Relaxed structures: Mn6GaGe

Biaxial strain was applied to Mn6GaGe in the (100) plane. Positive strain is tensile. Indices refer to the conventional cell of the ordered crystal (P4/mmm). The atoms and the rest of the lattice relaxed, so that the only stress is the imposed one.

Mn6GaGe (P4/mmm), spin-polarized, relaxed in r2SCAN:
{"group": "P4/mmm", "cell": {"a": 3.792, "c": 7.411}, "sites": [["Ga", "1c", 0.5, 0.5, 0], ["Ge", "1d", 0.5, 0.5, 0.5], ["Mn", "1a", 0, 0, 0], ["Mn", "1b", 0, 0, 0.5], ["Mn", "4i", 0, 0.5, 0.2509]]}

Mn6GaGe (P4/mmm), spin-polarized, relaxed in PBEsol:
{"group": "P4/mmm", "cell": {"a": 3.728, "c": 6.903}, "sites": [["Ga", "1c", 0.5, 0.5, 0], ["Ge", "1d", 0.5, 0.5, 0.5], ["Mn", "1a", 0, 0, 0], ["Mn", "1b", 0, 0, 0.5], ["Mn", "4i", 0, 0.5, 0.2509]]}

Mn6GaGe (P4/mmm), spin-polarized, relaxed in r2SCAN+rVV10:
{"group": "P4/mmm", "cell": {"a": 3.778, "c": 7.35}, "sites": [["Ga", "1c", 0.5, 0.5, 0], ["Ge", "1d", 0.5, 0.5, 0.5], ["Mn", "1a", 0, 0, 0], ["Mn", "1b", 0, 0, 0.5], ["Mn", "4i", 0, 0.5, 0.2509]]}

Mn6GaGe (P4/mmm), spin-polarized, relaxed in HSEsol (doubtful):
{"group": "P4/mmm", "cell": {"a": 3.981, "c": 7.858}, "sites": [["Ga", "1c", 0.5, 0.5, 0], ["Ge", "1d", 0.5, 0.5, 0.5], ["Mn", "1a", 0, 0, 0], ["Mn", "1b", 0, 0, 0.5], ["Mn", "4i", 0, 0.5, 0.2485]]}

Mn6GaGe (P4/mmm), spin-polarized, relaxed in HSE06 (doubtful):
{"group": "P4/mmm", "cell": {"a": 4.045, "c": 7.97}, "sites": [["Ga", "1c", 0.5, 0.5, 0], ["Ge", "1d", 0.5, 0.5, 0.5], ["Mn", "1a", 0, 0, 0], ["Mn", "1b", 0, 0, 0.5], ["Mn", "4i", 0, 0.5, 0.2486]]}

Mn6GaGe (P4/mmm), -2% biaxial strain in the (100) plane, spin-polarized, relaxed in r2SCAN:
{"group": "Pmmm", "cell": {"a": 3.716, "b": 3.856, "c": 7.263}, "sites": [["Ga", "1f", 0.5, 0.5, 0], ["Ge", "1h", 0.5, 0.5, 0.5], ["Mn", "1a", 0, 0, 0], ["Mn", "1c", 0, 0, 0.5], ["Mn", "2r", 0, 0.5, 0.2515], ["Mn", "2s", 0.5, 0, 0.2506]]}

Mn6GaGe (P4/mmm), -2% biaxial strain in the (100) plane, spin-polarized, relaxed in PBEsol:
{"group": "Pmmm", "cell": {"a": 3.653, "b": 3.817, "c": 6.765}, "sites": [["Ga", "1f", 0.5, 0.5, 0], ["Ge", "1h", 0.5, 0.5, 0.5], ["Mn", "1a", 0, 0, 0], ["Mn", "1c", 0, 0, 0.5], ["Mn", "2r", 0, 0.5, 0.2526], ["Mn", "2s", 0.5, 0, 0.2498]]}

Mn6GaGe (P4/mmm), -2% biaxial strain in the (100) plane, spin-polarized, relaxed in HSEsol (doubtful):
{"group": "Pmmm", "cell": {"a": 3.903, "b": 4.049, "c": 7.696}, "sites": [["Ga", "1f", 0.5, 0.5, 0], ["Ge", "1h", 0.5, 0.5, 0.5], ["Mn", "1a", 0, 0, 0], ["Mn", "1c", 0, 0, 0.5], ["Mn", "2r", 0, 0.5, 0.2488], ["Mn", "2s", 0.5, 0, 0.2475]]}

Mn6GaGe (P4/mmm), -2% biaxial strain in the (100) plane, spin-polarized, relaxed in HSE06 (doubtful):
{"group": "Pmmm", "cell": {"a": 3.966, "b": 4.113, "c": 7.806}, "sites": [["Ga", "1f", 0.5, 0.5, 0], ["Ge", "1h", 0.5, 0.5, 0.5], ["Mn", "1a", 0, 0, 0], ["Mn", "1c", 0, 0, 0.5], ["Mn", "2r", 0, 0.5, 0.2489], ["Mn", "2s", 0.5, 0, 0.2475]]}

Mn6GaGe (P4/mmm), -1% biaxial strain in the (100) plane, spin-polarized, relaxed in r2SCAN:
{"group": "Pmmm", "cell": {"a": 3.754, "b": 3.826, "c": 7.337}, "sites": [["Ga", "1f", 0.5, 0.5, 0], ["Ge", "1h", 0.5, 0.5, 0.5], ["Mn", "1a", 0, 0, 0], ["Mn", "1c", 0, 0, 0.5], ["Mn", "2r", 0, 0.5, 0.2512], ["Mn", "2s", 0.5, 0, 0.2507]]}

Mn6GaGe (P4/mmm), -1% biaxial strain in the (100) plane, spin-polarized, relaxed in PBEsol:
{"group": "Pmmm", "cell": {"a": 3.69, "b": 3.773, "c": 6.834}, "sites": [["Ga", "1f", 0.5, 0.5, 0], ["Ge", "1h", 0.5, 0.5, 0.5], ["Mn", "1a", 0, 0, 0], ["Mn", "1c", 0, 0, 0.5], ["Mn", "2r", 0, 0.5, 0.2518], ["Mn", "2s", 0.5, 0, 0.2503]]}

Mn6GaGe (P4/mmm), -1% biaxial strain in the (100) plane, spin-polarized, relaxed in HSEsol (doubtful):
{"group": "Pmmm", "cell": {"a": 3.943, "b": 4.015, "c": 7.775}, "sites": [["Ga", "1f", 0.5, 0.5, 0], ["Ge", "1h", 0.5, 0.5, 0.5], ["Mn", "1a", 0, 0, 0], ["Mn", "1c", 0, 0, 0.5], ["Mn", "2r", 0, 0.5, 0.2487], ["Mn", "2s", 0.5, 0, 0.248]]}

Mn6GaGe (P4/mmm), -1% biaxial strain in the (100) plane, spin-polarized, relaxed in HSE06 (doubtful):
{"group": "Pmmm", "cell": {"a": 4.006, "b": 4.078, "c": 7.886}, "sites": [["Ga", "1f", 0.5, 0.5, 0], ["Ge", "1h", 0.5, 0.5, 0.5], ["Mn", "1a", 0, 0, 0], ["Mn", "1c", 0, 0, 0.5], ["Mn", "2r", 0, 0.5, 0.2489], ["Mn", "2s", 0.5, 0, 0.2482]]}

Mn6GaGe (P4/mmm), +1% biaxial strain in the (100) plane, spin-polarized, relaxed in r2SCAN:
{"group": "Pmmm", "cell": {"a": 3.756, "b": 3.83, "c": 7.485}, "sites": [["Ga", "1f", 0.5, 0.5, 0], ["Ge", "1h", 0.5, 0.5, 0.5], ["Mn", "1a", 0, 0, 0], ["Mn", "1c", 0, 0, 0.5], ["Mn", "2r", 0, 0.5, 0.251], ["Mn", "2s", 0.5, 0, 0.2506]]}

Mn6GaGe (P4/mmm), +1% biaxial strain in the (100) plane, spin-polarized, relaxed in PBEsol:
{"group": "Pmmm", "cell": {"a": 3.68, "b": 3.765, "c": 6.973}, "sites": [["Ga", "1f", 0.5, 0.5, 0], ["Ge", "1h", 0.5, 0.5, 0.5], ["Mn", "1a", 0, 0, 0], ["Mn", "1c", 0, 0, 0.5], ["Mn", "2r", 0, 0.5, 0.2514], ["Mn", "2s", 0.5, 0, 0.2502]]}

Mn6GaGe (P4/mmm), +1% biaxial strain in the (100) plane, spin-polarized, relaxed in HSEsol (doubtful):
{"group": "Pmmm", "cell": {"a": 3.948, "b": 4.022, "c": 7.932}, "sites": [["Ga", "1f", 0.5, 0.5, 0], ["Ge", "1h", 0.5, 0.5, 0.5], ["Mn", "1a", 0, 0, 0], ["Mn", "1c", 0, 0, 0.5], ["Mn", "2r", 0, 0.5, 0.2486], ["Mn", "2s", 0.5, 0, 0.248]]}

Mn6GaGe (P4/mmm), +1% biaxial strain in the (100) plane, spin-polarized, relaxed in HSE06 (doubtful):
{"group": "Pmmm", "cell": {"a": 4.013, "b": 4.087, "c": 8.045}, "sites": [["Ga", "1f", 0.5, 0.5, 0], ["Ge", "1h", 0.5, 0.5, 0.5], ["Mn", "1a", 0, 0, 0], ["Mn", "1c", 0, 0, 0.5], ["Mn", "2r", 0, 0.5, 0.2488], ["Mn", "2s", 0.5, 0, 0.2481]]}

Mn6GaGe (P4/mmm), +2% biaxial strain in the (100) plane, spin-polarized, relaxed in r2SCAN:
{"group": "Pmmm", "cell": {"a": 3.725, "b": 3.868, "c": 7.559}, "sites": [["Ga", "1f", 0.5, 0.5, 0], ["Ge", "1h", 0.5, 0.5, 0.5], ["Mn", "1a", 0, 0, 0], ["Mn", "1c", 0, 0, 0.5], ["Mn", "2r", 0, 0.5, 0.2508], ["Mn", "2s", 0.5, 0, 0.25]]}

Mn6GaGe (P4/mmm), +2% biaxial strain in the (100) plane, spin-polarized, relaxed in PBEsol:
{"group": "Pmmm", "cell": {"a": 3.627, "b": 3.802, "c": 7.042}, "sites": [["Ga", "1f", 0.5, 0.5, 0], ["Ge", "1h", 0.5, 0.5, 0.5], ["Mn", "1a", 0, 0, 0], ["Mn", "1c", 0, 0, 0.5], ["Mn", "2r", 0, 0.5, 0.2518], ["Mn", "2s", 0.5, 0, 0.2495]]}

Mn6GaGe (P4/mmm), +2% biaxial strain in the (100) plane, spin-polarized, relaxed in r2SCAN+rVV10:
{"group": "Pmmm", "cell": {"a": 3.704, "b": 3.853, "c": 7.497}, "sites": [["Ga", "1f", 0.5, 0.5, 0], ["Ge", "1h", 0.5, 0.5, 0.5], ["Mn", "1a", 0, 0, 0], ["Mn", "1c", 0, 0, 0.5], ["Mn", "2r", 0, 0.5, 0.2513], ["Mn", "2s", 0.5, 0, 0.2503]]}

Mn6GaGe (P4/mmm), +2% biaxial strain in the (100) plane, spin-polarized, relaxed in HSEsol (doubtful):
{"group": "Pmmm", "cell": {"a": 3.914, "b": 4.062, "c": 8.01}, "sites": [["Ga", "1f", 0.5, 0.5, 0], ["Ge", "1h", 0.5, 0.5, 0.5], ["Mn", "1a", 0, 0, 0], ["Mn", "1c", 0, 0, 0.5], ["Mn", "2r", 0, 0.5, 0.2491], ["Mn", "2s", 0.5, 0, 0.2476]]}

Mn6GaGe (P4/mmm), +2% biaxial strain in the (100) plane, spin-polarized, relaxed in HSE06 (doubtful):
{"group": "Pmmm", "cell": {"a": 3.98, "b": 4.127, "c": 8.125}, "sites": [["Ga", "1f", 0.5, 0.5, 0], ["Ge", "1h", 0.5, 0.5, 0.5], ["Mn", "1a", 0, 0, 0], ["Mn", "1c", 0, 0, 0.5], ["Mn", "2r", 0, 0.5, 0.2493], ["Mn", "2s", 0.5, 0, 0.2477]]}

Mn6GaGe (P4/mmm), +2% biaxial strain in the (100) plane, other dimensions held, spin-polarized, relaxed in r2SCAN:
{"group": "Pmmm", "cell": {"a": 3.792, "b": 3.868, "c": 7.559}, "sites": [["Ga", "1f", 0.5, 0.5, 0], ["Ge", "1h", 0.5, 0.5, 0.5], ["Mn", "1a", 0, 0, 0], ["Mn", "1c", 0, 0, 0.5], ["Mn", "2r", 0, 0.5, 0.2477], ["Mn", "2s", 0.5, 0, 0.247]]}

Mn6GaGe (P4/mmm), +2% biaxial strain in the (100) plane, other dimensions held, spin-polarized, relaxed in PBEsol:
{"group": "Pmmm", "cell": {"a": 3.728, "b": 3.802, "c": 7.042}, "sites": [["Ga", "1f", 0.5, 0.5, 0], ["Ge", "1h", 0.5, 0.5, 0.5], ["Mn", "1a", 0, 0, 0], ["Mn", "1c", 0, 0, 0.5], ["Mn", "2r", 0, 0.5, 0.2517], ["Mn", "2s", 0.5, 0, 0.2507]]}

Mn6GaGe (P4/mmm), +2% biaxial strain in the (100) plane, other dimensions held, spin-polarized, relaxed in HSEsol:
{"group": "Pmmm", "cell": {"a": 3.983, "b": 4.062, "c": 8.01}, "sites": [["Ga", "1f", 0.5, 0.5, 0], ["Ge", "1h", 0.5, 0.5, 0.5], ["Mn", "1a", 0, 0, 0], ["Mn", "1c", 0, 0, 0.5], ["Mn", "2r", 0, 0.5, 0.2488], ["Mn", "2s", 0.5, 0, 0.2478]]}

Mn6GaGe (P4/mmm), +2% biaxial strain in the (100) plane, other dimensions held, spin-polarized, relaxed in HSE06:
{"group": "Pmmm", "cell": {"a": 4.046, "b": 4.127, "c": 8.125}, "sites": [["Ga", "1f", 0.5, 0.5, 0], ["Ge", "1h", 0.5, 0.5, 0.5], ["Mn", "1a", 0, 0, 0], ["Mn", "1c", 0, 0, 0.5], ["Mn", "2r", 0, 0.5, 0.2489], ["Mn", "2s", 0.5, 0, 0.2479]]}
